Relaxed point defects in Ti2GeSi3 (Pmmn)

Each is one defect in a periodic cell, named by the atoms that it adds and removes. Nearby atoms may have rearranged, and its site needn't be the most stable one. Unless it was free, the lattice is the bulk crystal's, which may come from another functional.

Nb in place of one Ti atom (Ge16NbSi48Ti31), relaxed in r2SCAN:
96
Lattice="7.1059 -7.164 0 0 -14.3279 0 0 -28.6558 -13.816" pbc="T T T"
Ti 4.44 -42.091 -11.824
Ti 0.888 -38.508 -11.826
Ti 4.44 -38.504 -11.824
Ti 0.888 -34.92 -11.824
Ti 4.442 -34.927 -11.824
Ti 0.888 -31.346 -11.824
Ti 4.442 -31.34 -11.824
Ti 0.888 -27.758 -11.826
Ge 6.216 -40.297 -11.153
Ge 2.662 -36.707 -11.169
Ge 6.22 -36.723 -11.169
Ge 2.666 -33.133 -11.153
Ge 6.208 -33.133 -11.202
Ge 2.662 -29.559 -11.169
Ge 6.22 -29.543 -11.169
Ge 2.674 -25.969 -11.202
Si 6.219 -38.505 -9.469
Si 2.663 -34.926 -9.469
Si 6.2 -34.932 -9.505
Si 2.663 -31.341 -9.469
Si 6.2 -31.335 -9.505
Si 2.683 -27.768 -9.505
Si 6.219 -27.762 -9.469
Si 2.683 -24.171 -9.505
Ti 4.441 -36.715 -8.885
Ti 0.888 -33.133 -8.89
Ti 4.446 -33.133 -8.885
Ti 4.441 -29.551 -8.885
Ti 0.888 -29.542 -8.886
Nb 0.888 -25.969 -8.863
Ti 4.436 -25.969 -8.885
Ti 0.888 -22.397 -8.886
Si 6.201 -33.133 -6.872
Si 4.442 -31.34 -6.907
Si 6.217 -29.553 -6.904
Si 2.666 -29.55 -6.904
Si 0.888 -27.775 -6.88
Si 4.441 -27.762 -6.907
Si 2.682 -25.969 -6.872
Si 6.219 -25.969 -6.906
Si 0.888 -24.164 -6.88
Si 4.441 -24.177 -6.907
Si 2.666 -22.389 -6.904
Si 6.217 -22.386 -6.904
Si 0.888 -20.596 -6.911
Si 4.442 -20.598 -6.907
Si 2.663 -18.805 -6.906
Si 0.888 -17.015 -6.911
Ti 6.217 -27.76 -4.928
Ti 2.667 -24.177 -4.92
Ti 6.217 -24.178 -4.928
Ti 2.665 -20.597 -4.928
Ti 6.215 -20.598 -4.92
Ti 2.665 -17.014 -4.928
Ti 6.215 -17.013 -4.92
Ti 2.667 -13.434 -4.92
Si 4.444 -25.969 -4.334
Si 0.888 -22.385 -4.336
Si 4.441 -22.387 -4.339
Si 0.888 -18.805 -4.343
Si 4.438 -18.805 -4.334
Si 0.888 -15.226 -4.336
Si 4.441 -15.223 -4.339
Si 0.888 -11.641 -4.342
Ge 4.442 -24.178 -2.653
Ge 0.888 -20.594 -2.655
Ge 4.44 -20.597 -2.653
Ge 0.888 -17.016 -2.655
Ge 4.44 -17.014 -2.653
Ge 0.888 -13.431 -2.655
Ge 4.442 -13.433 -2.653
Ge 0.888 -9.851 -2.655
Ti 6.219 -22.388 -1.993
Ti 2.665 -18.805 -1.993
Ti 6.217 -18.805 -1.993
Ti 2.664 -15.224 -1.993
Ti 6.219 -15.223 -1.993
Ti 2.666 -11.641 -1.993
Ti 6.218 -11.641 -1.993
Ti 2.664 -8.059 -1.993
Si 6.218 -20.598 -0.003
Si 4.441 -18.805 -0.003
Si 6.218 -17.013 -0.003
Si 0.888 -15.228 -0.003
Si 4.441 -15.223 -0.002
Si 2.664 -13.434 -0.003
Si 6.218 -13.431 -0.002
Si 0.888 -11.641 -0.007
Si 4.441 -11.641 -0.003
Si 6.218 -9.852 -0.002
Si 2.664 -9.849 -0.003
Si 0.888 -8.055 -0.003
Si 4.441 -8.059 -0.002
Si 2.664 -6.267 -0.002
Si 0.888 -4.477 0
Si 2.664 -2.688 -0.002
